Relaxed structures: amorphous SiO2/HfO2 with an oxide layer of 50% P and 50% Sc

Each slab has the added oxide between SiO2 below and HfO2 above. Learned potentials melted, quenched and relaxed it. DFT then relaxed only its middle, for up to 12 steps.

A slab (Hf24O112P4Sc4Si24), relaxed in r2SCAN:
168
Lattice="10.5 0 0 0 10.5 0 0 0 30" pbc="T T F"
O 3.506 0.895 5.432
O 6.03 0.002 5.559
O 0.724 1.404 5.582
O 8.492 1.073 5.66
O 3.828 8.836 5.871
Si 4.524 10.298 6.095
Si 2.151 1.126 6.315
Si 9.848 1.529 6.439
O 1.508 7.546 6.432
Si 7.138 0.727 6.505
O 4.62 3.964 6.544
O 7.426 4.479 6.488
O 1.972 4.996 6.641
O 9.909 5.659 6.722
O 9.697 3.078 6.846
Si 2.565 8.672 6.915
O 1.912 10.171 7.036
O 6.497 2.115 7.075
Si 6.124 3.7 7.147
Si 0.924 6.165 7.106
O 2.488 2.455 7.211
Si 3.104 3.962 7.211
Si 8.919 4.444 7.194
O 4.598 0.019 7.733
O 7.571 10.186 7.688
O 9.974 0.565 7.752
O 3.237 8.404 8.389
Si 8.942 10.105 8.57
O 6.092 4.233 8.69
O 3.309 4.565 8.676
O 0.801 6.593 8.675
O 8.658 4.427 8.812
O 9.435 8.549 8.805
Si 4.135 9.627 9.018
O 5.448 8.74 9.528
Si 7.279 4.835 9.579
O 7.043 6.445 9.689
Si 10.43 7.548 9.672
O 8.609 0.373 9.926
O 3.709 0.067 10.232
Si 3.545 5.113 10.183
O 4.536 6.375 10.236
Si 5.809 7.355 10.276
O 0.808 8.504 10.629
O 9.649 6.539 10.689
O 7.157 4.017 10.96
O 2.188 5.636 10.952
O 4.117 3.941 11.16
Si 8.922 0.412 11.492
Si 3.535 0.244 11.85
O 10.497 0.253 11.767
O 6.255 7.763 11.788
O 8.448 1.859 12.005
Si 0.83 9.383 12.013
O 3.034 1.76 12.088
O 8.193 9.589 12.085
Si 8.016 3.399 12.174
Si 9.539 6.029 12.221
O 9.229 4.449 12.307
O 2.368 9.733 12.261
Si 3.512 3.226 12.49
Si 1.994 5.594 12.567
Si 7.489 8.275 12.679
O 4.755 10.461 12.854
O 2.232 4.062 13.02
O 0.467 6.038 13.012
O 8.459 6.992 12.958
O 0.309 8.607 13.307
O 7.156 3.428 13.518
O 2.804 6.643 13.47
O 4.577 3.242 13.704
O 6.905 8.826 14.108
Si 5.954 3.075 14.495
Sc 1.437 7.568 14.492
Sc 4.653 10.392 14.8
O 2.483 9.178 15.036
O 5.953 1.557 15.174
O 0.518 0.445 15.305
O 3.056 0.842 15.612
P 7.046 8.589 15.658
O 7.077 7.071 15.825
P 1.868 10.397 15.788
O 6.245 3.945 15.859
O 9.299 4.472 15.944
O 5.725 9.208 16.166
O 8.277 9.3 16.198
O 2.183 5 16.532
Hf 7.791 5.392 16.788
O 1.706 7.346 16.795
Sc 0.412 3.911 16.863
Sc 9.731 0.19 16.954
O 8.472 1.805 16.997
Hf 6.391 2.237 17.139
O 1.812 2.424 17.205
O 4.154 6.617 17.184
O 1.441 9.94 17.227
P 2.693 6.212 17.27
O 4.393 1.955 17.531
O 9.139 6.571 17.591
P 3.012 2.306 18.13
O 7.162 3.872 18.337
O 6.715 6.385 18.526
O 9.9 9.162 18.571
O 10.065 3.978 18.674
Hf 1.328 8.285 18.669
O 10.207 1.149 18.836
O 6.866 1.282 18.82
O 3.254 3.692 18.752
O 2.38 6.219 18.825
O 3.338 8.846 18.831
Hf 5.096 7.744 18.862
O 6.758 8.925 18.879
Hf 8.653 2.394 19.125
Hf 8.451 7.641 19.091
O 2.656 1.281 19.223
O 0.126 6.995 19.751
Hf 6.66 5.012 20.167
O 4.844 6.263 20.172
Hf 3.332 4.857 20.32
Hf 10.148 5.145 20.328
Hf 3.447 10.297 20.341
Hf 10.005 10.324 20.34
Hf 6.665 10.457 20.338
O 8.294 6.225 20.517
O 4.985 0.939 20.593
O 1.411 9.4 20.568
O 8.456 1.08 20.714
O 8.431 3.763 20.735
O 5.018 8.916 20.75
O 5.031 3.848 20.808
O 1.436 4.208 20.826
O 8.507 9.015 20.798
O 3.203 4.99 22.437
O 6.707 4.989 22.433
O 10.218 4.989 22.437
O 3.211 10.239 22.445
O 6.715 10.24 22.446
O 10.216 10.241 22.441
O 3.214 2.463 22.637
O 6.719 2.464 22.634
O 10.217 2.463 22.639
O 3.21 7.714 22.638
O 6.712 7.713 22.629
O 10.211 7.715 22.632
Hf 1.465 3.581 22.925
Hf 4.965 3.579 22.919
Hf 8.468 3.578 22.922
Hf 1.461 8.831 22.925
Hf 4.962 8.831 22.929
Hf 8.463 8.831 22.925
Hf 3.216 0.994 24.028
Hf 6.717 0.996 24.028
Hf 10.217 0.992 24.029
Hf 3.208 6.241 24.022
Hf 6.71 6.244 24.017
Hf 10.211 6.245 24.022
O 4.968 2.143 24.448
O 1.461 4.951 24.399
O 4.958 4.95 24.388
O 8.461 4.953 24.389
O 8.458 7.393 24.449
O 1.463 10.2 24.4
O 4.965 10.201 24.401
O 8.47 10.201 24.398
O 1.467 2.143 24.455
O 8.466 2.144 24.455
O 1.457 7.394 24.452
O 4.963 7.391 24.45

A slab (Hf24O112P4Sc4Si24), relaxed in r2SCAN:
168
Lattice="10.5 0 0 0 10.5 0 0 0 29" pbc="T T F"
O 4.682 3.587 5.012
O 3.889 1.062 5.096
O 7.399 4.626 5.124
O 5.248 6.187 5.09
O 4.439 8.883 5.186
O 2.062 2.992 5.449
O 0.279 1.008 5.529
Si 5.783 4.693 5.508
Si 3.622 2.554 5.735
O 9.86 3.636 5.7
O 8.658 9.953 5.785
O 9.553 6.292 5.858
Si 5.192 7.603 5.884
Si 4.602 10.347 5.894
Si 0.587 2.57 6.021
Si 8.778 4.847 6.025
O 6.201 0.14 6.061
O 6.732 8.081 6.161
O 0.325 8.695 6.296
Si 10.162 10.208 6.326
Si 7.301 9.563 6.564
Si 10.303 7.266 6.95
O 5.727 4.439 7.1
O 4.367 7.405 7.255
O 3.867 2.398 7.355
O 4.069 10.345 7.439
O 0.714 2.523 7.636
O 8.222 4.952 7.571
O 1.017 6.368 7.566
O 10.142 0.188 7.88
O 9.318 7.638 8.194
O 7.586 9.566 8.166
Si 6.739 4.906 8.258
Si 4.22 1.172 8.381
Si 10.347 1.604 8.648
Si 4.479 6.776 8.728
O 8.923 2.315 8.817
O 3.259 5.681 8.851
O 5.981 6.18 8.933
O 5.662 1.025 9.035
Si 1.677 6.044 9.026
Si 8.608 8.741 9.175
O 6.769 3.734 9.375
O 3.186 1.52 9.544
O 1.551 7.479 9.772
O 4.122 7.918 9.839
O 0.662 1.441 10.037
Si 7.887 2.75 9.96
O 1.005 4.914 10.042
O 9.462 9.732 10.215
O 7.776 7.856 10.254
O 2.305 9.874 10.441
Si 2.698 8.341 10.513
Si 5.999 0.66 10.573
Si 2.125 0.976 10.618
O 7.424 1.389 10.704
O 5.983 9.591 10.914
O 8.614 3.554 11.147
Si 7.058 8.542 11.535
O 5.008 1.345 11.601
Si 0.833 4.947 11.679
Si 9.465 10.121 11.832
O 2.399 1.468 12.124
O 0.184 6.425 12.095
O 2.646 7.926 12.081
O 9.567 1.219 12.232
Si 9.316 2.798 12.388
O 8.072 9.492 12.384
O 0.193 3.67 12.454
O 2.238 5.341 12.495
O 6.484 7.431 12.529
O 0.133 9.45 12.724
Si 1.637 6.875 12.763
Sc 4.077 1.516 13.155
O 8.318 3.002 13.689
O 5.842 2.327 14.04
O 6.511 4.719 14.097
Sc 6.274 6.683 14.231
O 1.384 7.411 14.278
P 6.945 3.287 14.409
O 4.299 7.507 14.441
O 4.208 10.264 14.445
Hf 0.28 9.327 14.714
P 4.572 8.891 15.075
O 1.526 0.236 15.228
O 6.067 8.867 15.377
O 9.008 9.71 15.391
O 7.69 6.545 15.816
O 7.317 3.139 15.903
O 3.071 5.096 15.873
Sc 2.401 7.075 16.003
O 3.539 2.586 16.106
O 3.568 8.849 16.279
Hf 3.051 0.594 16.403
O 0.757 8.279 16.492
O 1.295 3.466 16.685
P 2.786 3.833 16.669
Sc 7.606 9.598 16.681
P 7.457 6.425 17.295
O 6.802 0.785 17.455
O 6.57 7.634 17.702
Hf 7.61 2.643 17.809
O 6.675 5.171 17.758
O 1.816 0.947 17.916
O 9.314 1.303 17.919
O 4.195 0.089 18.006
O 9.328 3.777 17.96
O 8.862 6.424 18.032
O 1.89 6.634 17.97
O 3.161 4.088 18.178
O 8.964 9.089 18.213
Hf 0.427 2.459 18.278
Hf 0.101 7.885 18.297
O 5.753 2.849 18.767
Hf 5.646 0.788 19.261
Hf 9.199 0.089 19.548
Hf 2.236 5.43 19.466
O 0.744 9.319 19.457
O 6.69 9.525 19.526
O 0.715 4.036 19.591
Hf 9.362 5 19.567
Hf 5.642 7.965 19.581
Hf 2.577 10.331 19.571
Hf 5.924 4.662 19.682
O 7.714 3.96 19.948
O 4.195 6.081 19.901
O 3.853 8.825 19.875
O 0.328 1.335 20.048
O 7.612 1.333 20.017
O 0.335 6.528 19.993
O 7.078 6.539 20.103
O 3.852 1.327 20.159
O 2.196 0.05 21.696
O 5.697 0.049 21.7
O 9.192 0.052 21.696
O 2.187 5.3 21.699
O 5.685 5.299 21.699
O 9.181 5.301 21.702
O 2.189 2.579 21.889
O 5.69 2.578 21.896
O 9.189 2.582 21.893
O 2.19 7.828 21.893
O 5.692 7.829 21.895
O 9.191 7.829 21.894
Hf 0.439 1.466 22.175
Hf 3.939 1.465 22.179
Hf 7.44 1.465 22.182
Hf 0.439 6.715 22.182
Hf 3.94 6.715 22.18
Hf 7.439 6.714 22.183
Hf 2.187 4.051 23.282
Hf 5.686 4.053 23.285
Hf 9.186 4.051 23.286
Hf 2.193 9.303 23.281
Hf 5.694 9.302 23.286
Hf 9.193 9.302 23.283
O 0.442 0.098 23.648
O 3.944 0.101 23.657
O 7.446 0.098 23.659
O 0.439 2.904 23.706
O 3.934 2.907 23.705
O 7.438 2.904 23.71
O 0.432 5.347 23.656
O 3.935 5.35 23.657
O 7.43 5.347 23.66
O 0.443 8.156 23.709
O 3.942 8.159 23.705
O 7.444 8.155 23.711

A slab (Hf24O112P4Sc4Si24), relaxed in r2SCAN:
168
Lattice="10.5 0 0 0 10.5 0 0 0 30" pbc="T T F"
O 6.337 0.711 5.528
O 6.951 3.549 5.458
O 4.456 2.57 5.828
O 8.089 6.135 5.783
O 9.718 8.455 5.84
Si 6.037 2.273 5.969
O 7.079 8.586 6.01
O 1.895 8.942 5.992
O 0.237 0.528 6.135
Si 7.242 4.876 6.43
Si 8.378 7.651 6.375
Si 0.393 9.435 6.434
Si 6.135 9.835 6.449
O 2.039 2.406 6.465
O 3.613 6.975 6.519
O 4.548 9.423 6.499
O 5.799 5.492 6.824
Si 3.227 8.515 6.847
Si 0.662 1.818 7.041
O 9.952 2.892 6.956
Si 3.451 2.865 7.084
O 3.433 4.455 7.366
Si 4.321 5.8 7.39
O 6.229 2.314 7.567
O 8.01 4.345 7.775
O 6.647 10.227 7.946
O 8.595 7.397 7.963
O 0.296 9.447 8.047
Si 8.977 3.139 8.238
O 2.76 8.645 8.421
O 3.767 2.085 8.501
Si 6.831 1.205 8.568
O 0.946 1.65 8.652
O 8.358 1.677 8.669
O 4.397 6.359 8.886
Si 1.286 8.733 9.108
O 0.512 7.299 9.285
Si 9.362 7.219 9.395
O 9.854 3.411 9.598
O 5.857 1.22 9.854
Si 0.734 2.609 9.914
Si 4.362 1.831 10.002
O 1.853 3.768 10.094
O 8.997 5.81 10.124
Si 4.1 6.658 10.416
O 8.831 8.318 10.494
O 1.361 9.567 10.484
O 3.274 0.855 10.659
O 2.528 6.334 10.678
O 4.51 8.167 10.862
O 4.635 3.045 11.046
O 0.733 1.588 11.201
Si 1.893 4.948 11.23
Si 1.899 0.345 11.344
O 4.975 5.591 11.265
O 8.038 0.709 11.473
Si 9.344 5.322 11.656
O 0.436 5.101 11.838
O 6.739 7.501 11.971
Si 8.286 7.907 11.977
O 8.58 3.997 12.129
Si 4.466 4.284 12.055
Si 5.366 8.299 12.251
O 2.892 4.46 12.399
O 5.962 9.89 12.48
O 9.074 6.648 12.587
Sc 8.953 2.189 12.68
P 7.416 10.488 12.666
O 2.179 10.494 12.86
O 8.34 9.232 12.963
O 4.476 7.646 13.401
O 5.243 4.21 13.47
O 7.538 0.999 13.79
O 10.456 2.367 13.961
O 2.524 2.417 14.323
Sc 2.953 0.328 14.639
P 1.13 2.428 14.93
Si 4.89 4.462 15.015
Sc 3.515 7.715 15.119
O 1.964 9.095 15.237
O 4.446 9.5 15.21
O 3.51 5.196 15.428
O 1.193 1.068 15.726
O 6.089 5.426 15.686
O 5.017 3.052 15.752
O 0.911 3.645 15.863
O 9.816 8.169 15.989
Hf 0.466 9.686 16.336
O 9.292 0.469 16.371
O 5.204 7.557 16.616
O 3.919 0.917 16.744
O 6.796 0.299 16.788
O 2.378 6.904 16.818
Hf 2.062 4.907 16.95
P 6.043 6.316 16.961
Si 4.433 2.403 17.093
Hf 5.039 9.758 17.079
O 7.476 6.694 17.297
P 8.19 0.373 17.403
O 3.109 3.192 17.693
Hf 9.306 7.399 17.687
O 10.457 5.825 18.009
O 5.426 5.558 18.139
O 8.42 9.464 18.101
O 5.588 2.364 18.195
O 0.731 8.849 18.208
O 3.479 9.183 18.384
O 8.335 1.48 18.471
O 0.739 2.041 18.74
Hf 2.457 7.474 18.74
O 2.196 5.388 18.926
O 5.958 9.188 18.86
Hf 2.51 2.332 19.678
O 9.217 7.779 19.749
O 3.964 0.955 19.991
Hf 9.772 2.021 19.969
O 9.388 3.953 19.994
Hf 0.299 5.315 20.015
Hf 7.571 9.056 20.041
Hf 5.654 2.178 20.134
O 3.987 7.221 20.07
O 4.074 3.677 20.181
Hf 5.093 5.461 20.192
Hf 0.218 9.279 20.194
Sc 4.515 9.362 20.202
O 9.177 10.491 20.432
O 1.236 7.41 20.503
O 1.386 0.378 20.62
O 6.535 3.958 20.636
O 6.522 0.328 20.682
O 1.388 3.725 20.693
O 6.637 7.358 20.682
O 0.056 2.102 22.261
O 5.305 2.102 22.267
O 0.056 5.603 22.262
O 5.305 5.601 22.268
O 0.057 9.101 22.263
O 5.306 9.101 22.267
O 2.583 2.097 22.462
O 7.831 2.097 22.463
O 2.583 5.597 22.461
O 7.832 5.598 22.462
O 2.585 9.097 22.459
O 7.834 9.096 22.463
Hf 1.471 0.347 22.746
Hf 1.471 3.847 22.745
Hf 1.471 7.347 22.745
Hf 6.721 0.346 22.752
Hf 6.72 3.847 22.751
Hf 6.72 7.347 22.751
Hf 9.309 2.096 23.846
Hf 9.307 5.597 23.848
Hf 4.056 9.095 23.85
Hf 9.309 9.095 23.849
Hf 4.056 2.095 23.852
Hf 4.055 5.596 23.851
O 5.352 0.349 24.224
O 0.103 0.35 24.219
O 0.103 3.848 24.218
O 5.352 3.849 24.225
O 0.104 7.349 24.22
O 5.351 7.35 24.225
O 2.911 0.346 24.274
O 8.163 0.346 24.275
O 2.911 3.848 24.273
O 8.163 3.847 24.273
O 2.91 7.346 24.273
O 8.163 7.346 24.276

A slab (Hf24O112P4Sc4Si24), relaxed in r2SCAN:
168
Lattice="10.5 0 0 0 10.5 0 0 0 30" pbc="T T F"
O 7.549 8.555 5.454
O 9.002 6.321 5.635
O 10.416 8.448 5.59
O 5.518 10.246 5.798
O 6.22 2.295 5.985
Si 8.935 7.883 5.995
O 3.552 1.296 6.095
O 8.865 1.651 6.178
O 2.024 6.709 6.247
O 2.268 9.375 6.207
O 0.997 1.225 6.324
O 8.237 4.099 6.445
O 0.493 4.634 6.394
Si 5.123 1.172 6.476
Si 1.264 8.144 6.494
Si 6.49 9.203 6.533
Si 2.34 0.419 6.729
Si 7.66 2.62 6.697
Si 9.44 5.14 6.663
Si 10.136 1.412 7.149
Si 1.809 5.321 7.114
O 3.163 4.462 7.416
O 5.609 8.139 7.388
O 8.773 8.165 7.603
O 7.305 10.165 7.581
O 9.89 0.076 8.027
O 0.75 8.021 8.043
O 5.156 1.197 8.113
O 9.471 5.821 8.141
O 10.246 2.674 8.177
O 2.434 0.303 8.339
O 7.465 2.416 8.301
Si 8.641 9.618 8.305
O 1.423 5.681 8.667
O 5.323 3.706 8.813
Si 4.047 4.688 8.808
O 4.529 6.225 8.819
Si 0.167 6.698 8.839
Si 5.025 7.752 8.864
Si 6.013 2.256 9.01
O 3.753 8.69 9.28
Si 2.933 10.017 9.681
Si 10.325 2.862 9.759
O 6.253 7.875 9.923
O 8.352 9.545 9.867
O 3.07 4.142 9.998
O 0.236 4.351 10.237
O 10.223 7.191 10.27
O 3.93 0.42 10.548
O 6.044 1.794 10.567
O 9.317 1.961 10.616
O 1.69 9.64 10.644
O 1.19 2.34 10.848
Si 7.26 8.798 10.818
Si 1.743 4.015 10.887
Si 5.266 0.623 11.434
O 6.306 9.883 11.532
Si 9.732 7.338 11.819
O 8.216 7.986 11.833
Si 10.314 1.815 11.946
Si 1.206 9.647 12.204
O 2.041 4.642 12.294
O 0.101 0.334 12.376
O 7.156 4.234 12.49
O 9.664 5.919 12.508
O 0.371 8.3 12.508
O 4.728 0.846 12.943
O 9.963 2.897 12.995
O 4.706 3.698 13.163
O 2.444 9.978 13.2
Sc 8.932 4.495 13.523
P 6.144 3.931 13.58
O 2.524 2.076 13.771
Si 3.362 0.688 13.854
Hf 2.747 3.989 14.016
O 6.147 5.31 14.413
O 6.762 2.884 14.508
O 0.914 4.382 14.809
O 3.838 5.076 15.348
O 9.412 5.83 15.313
O 3.693 0.464 15.412
O 9.288 3.497 15.812
P 10.306 4.648 15.85
P 5.276 5.496 15.767
O 5.463 6.9 16.17
O 8.592 0.613 16.349
Sc 7.468 2.372 16.394
O 5.859 4.464 16.736
Si 4.475 0.223 16.828
O 5.789 1.237 16.848
Sc 8.743 7.128 16.915
O 7.54 8.54 16.927
O 10.123 8.987 16.953
O 4.689 9.168 17.018
O 0.491 5.069 17.107
O 0.426 0.874 17.208
P 9.688 10.47 17.174
Hf 6.036 8.173 18.085
O 3.849 0.665 18.313
O 7.325 6.32 18.268
O 7.252 2.952 18.388
O 9.748 6.713 18.677
O 9.267 10.435 18.712
O 1.834 3.244 18.765
O 4.664 3.268 18.838
O 4.746 6.563 18.752
O 9.888 3.246 18.857
Hf 5.897 4.881 18.887
Hf 5.811 1.54 19.002
Sc 0.395 8.427 18.996
O 6.368 10.085 19.016
O 1.755 6.98 19.147
Hf 0.662 1.583 19.182
Hf 0.665 4.974 19.163
O 1.504 10.005 19.376
Hf 8.475 3.101 20.238
Hf 3.393 6.638 20.247
Hf 8.389 6.598 20.201
O 7.128 8.149 20.179
Hf 3.252 10.384 20.217
Hf 3.229 3.255 20.266
Hf 8.023 10.003 20.31
O 7.294 4.822 20.361
O 7.282 1.444 20.472
O 2.1 1.564 20.619
O 2.126 4.962 20.558
O 4.079 8.543 20.621
O 4.601 1.439 20.715
O 9.846 1.51 20.748
O 4.631 4.966 20.72
O 9.83 5.011 20.723
O 9.672 8.481 20.661
O 3.353 3.224 22.379
O 8.605 3.227 22.369
O 3.354 6.721 22.378
O 8.605 6.72 22.368
O 3.358 10.221 22.377
O 8.609 10.219 22.368
O 0.633 3.216 22.57
O 5.88 3.22 22.573
O 0.633 6.715 22.573
O 5.882 6.718 22.574
O 0.635 10.216 22.567
O 5.883 10.218 22.569
Hf 4.77 1.468 22.862
Hf 10.023 1.465 22.852
Hf 4.768 4.97 22.864
Hf 10.019 4.966 22.855
Hf 4.771 8.469 22.862
Hf 10.022 8.465 22.853
Hf 2.103 3.215 23.963
Hf 7.358 3.219 23.956
Hf 2.105 6.715 23.963
Hf 7.359 6.717 23.957
Hf 2.105 10.215 23.96
Hf 7.359 10.217 23.954
O 3.401 1.469 24.334
O 8.653 1.471 24.322
O 3.398 4.97 24.337
O 8.651 4.971 24.329
O 3.4 8.468 24.333
O 8.653 8.467 24.325
O 0.958 1.464 24.384
O 6.213 1.468 24.384
O 0.957 4.963 24.385
O 6.211 4.968 24.387
O 0.958 8.467 24.384
O 6.212 8.47 24.385

A slab (Hf24O112P4Sc4Si24), relaxed in r2SCAN:
168
Lattice="10.5 0 0 0 10.5 0 0 0 29" pbc="T T F"
O 5.884 4.93 5.013
O 6.747 2.186 5.099
O 7.482 9.965 5.165
O 4.007 6.961 5.298
O 6.456 7.503 5.311
O 4.28 2.982 5.462
O 2.08 8.963 5.505
O 2.395 1.121 5.581
O 1.597 6.34 5.635
Si 5.82 3.424 5.669
O 1.711 3.65 5.665
Si 5.43 6.338 5.74
Si 7.099 0.85 5.965
Si 2.645 7.499 5.987
O 8.898 7.745 6.024
Si 7.484 8.54 5.977
Si 2.865 2.581 6.102
O 9.919 5.189 6.084
Si 1.023 4.974 6.276
Si 1.762 10.338 6.336
O 0.201 0.15 6.665
O 5.765 0.5 6.865
Si 9.241 6.435 6.914
O 8.332 1.097 6.985
O 6.34 3.605 7.21
O 5.428 6.012 7.356
O 7.07 8.876 7.525
O 7.943 5.783 7.605
O 2.886 7.628 7.591
O 3.097 2.569 7.701
Si 9.657 0.679 7.796
O 2.472 10.2 7.779
O 1.308 4.886 7.878
Si 6.574 5.019 7.992
O 10.321 6.966 8.035
Si 6.027 9.979 8.116
Si 3.154 8.936 8.513
O 10.076 2.051 8.59
O 4.735 9.194 8.643
Si 2.385 3.765 8.682
O 9.238 9.981 8.768
O 6.578 0.31 9.349
O 6.627 4.711 9.518
O 3.679 4.208 9.584
Si 10.188 7.138 9.665
O 1.461 3.159 9.858
O 8.615 7.638 9.962
O 2.547 8.884 10.008
Si 0.3 2.081 10.066
Si 8.934 9.242 10.147
O 0.982 0.611 10.243
O 0.06 8.718 10.412
O 0.634 6.165 10.471
O 7.058 2.369 10.809
Si 1.4 9.669 10.825
Si 6.88 0.768 10.857
Si 6.821 3.992 10.938
Si 3.882 3.995 11.227
O 8.174 10.226 11.168
O 9.834 2.453 11.284
O 8.204 4.556 11.517
O 5.411 4.38 11.637
O 3.842 2.441 11.813
O 2.704 4.894 11.828
O 5.68 0.492 11.882
Si 1.277 5.656 11.97
Si 9.362 3.686 12.31
O 0.157 4.619 12.434
O 1.489 9.683 12.379
Si 4.743 1.482 12.791
O 1.476 6.894 12.918
O 3.823 0.53 13.721
O 8.723 3.272 13.691
O 5.731 2.335 13.818
Sc 1.889 0.208 13.94
O 1.105 2.002 13.974
O 5.051 6.818 13.977
O 7.41 7.405 14.735
Sc 1.528 7.417 14.793
O 9.945 7.532 14.892
O 6.301 0.192 15.019
P 6.026 1.68 15.246
O 0.422 4.132 15.199
P 5.84 7.069 15.181
O 2.47 9.297 15.245
P 0.8 2.663 15.334
Sc 8.934 3.699 15.62
P 8.681 7.318 15.676
Hf 4.351 10.066 15.791
O 4.717 1.676 16.039
O 10.047 2.022 15.963
O 7.143 2.432 15.967
O 2.197 6.148 16.025
O 5.39 8.351 15.966
O 2.027 2.367 16.23
O 6.003 5.925 16.204
O 8.631 5.91 16.334
O 8.509 8.38 16.758
O 3.701 10.156 17.649
O 8.476 3.825 17.778
Hf 7.092 5.517 17.924
Hf 1.892 5.79 17.875
O 6.146 0.401 17.99
O 8.654 0.506 17.999
O 0.649 4.023 18.005
O 0.709 7.525 17.997
O 5.999 3.805 18.07
O 1.109 0.472 18.248
Hf 7.42 9.32 18.214
Hf 7.375 2.121 18.299
Hf 1.927 2.399 18.288
O 6.482 7.46 18.314
O 3.128 4.263 18.524
O 3.299 7.107 18.519
Sc 2.142 9.066 18.52
O 8.68 5.863 19.312
O 3.547 1.967 19.415
Hf 4.698 0.307 19.467
Hf 10.031 0.457 19.499
Hf 9.82 4.033 19.489
Hf 4.721 3.743 19.565
Hf 10.022 7.413 19.598
Hf 4.883 7.558 19.588
O 8.815 9.066 19.592
O 8.767 2.26 19.771
O 5.693 5.619 19.923
O 6.044 2.107 19.993
O 0.749 2.311 19.991
O 0.732 5.702 20.015
O 3.569 9.203 19.96
O 6.116 9.273 19.994
O 0.768 9.163 20.066
O 4.853 0.446 21.671
O 10.101 0.448 21.669
O 4.848 3.935 21.673
O 10.098 3.936 21.679
O 4.851 7.436 21.666
O 10.1 7.434 21.669
O 2.126 0.439 21.86
O 7.376 0.442 21.867
O 2.122 3.935 21.873
O 7.373 3.939 21.876
O 2.122 7.433 21.857
O 7.373 7.44 21.864
Hf 1.01 9.186 22.146
Hf 1.006 2.186 22.159
Hf 6.258 2.19 22.161
Hf 1.006 5.683 22.158
Hf 6.258 5.688 22.156
Hf 6.261 9.19 22.154
Hf 3.591 7.433 23.246
Hf 3.592 0.435 23.25
Hf 8.845 0.44 23.254
Hf 3.593 3.934 23.256
Hf 8.842 3.938 23.262
Hf 8.842 7.439 23.251
O 4.882 2.188 23.63
O 10.134 2.186 23.633
O 4.882 5.687 23.622
O 10.132 5.691 23.63
O 4.881 9.187 23.618
O 10.134 9.19 23.613
O 2.442 2.181 23.685
O 7.694 2.188 23.69
O 2.443 5.689 23.682
O 7.692 5.694 23.684
O 2.443 9.184 23.671
O 7.695 9.189 23.682
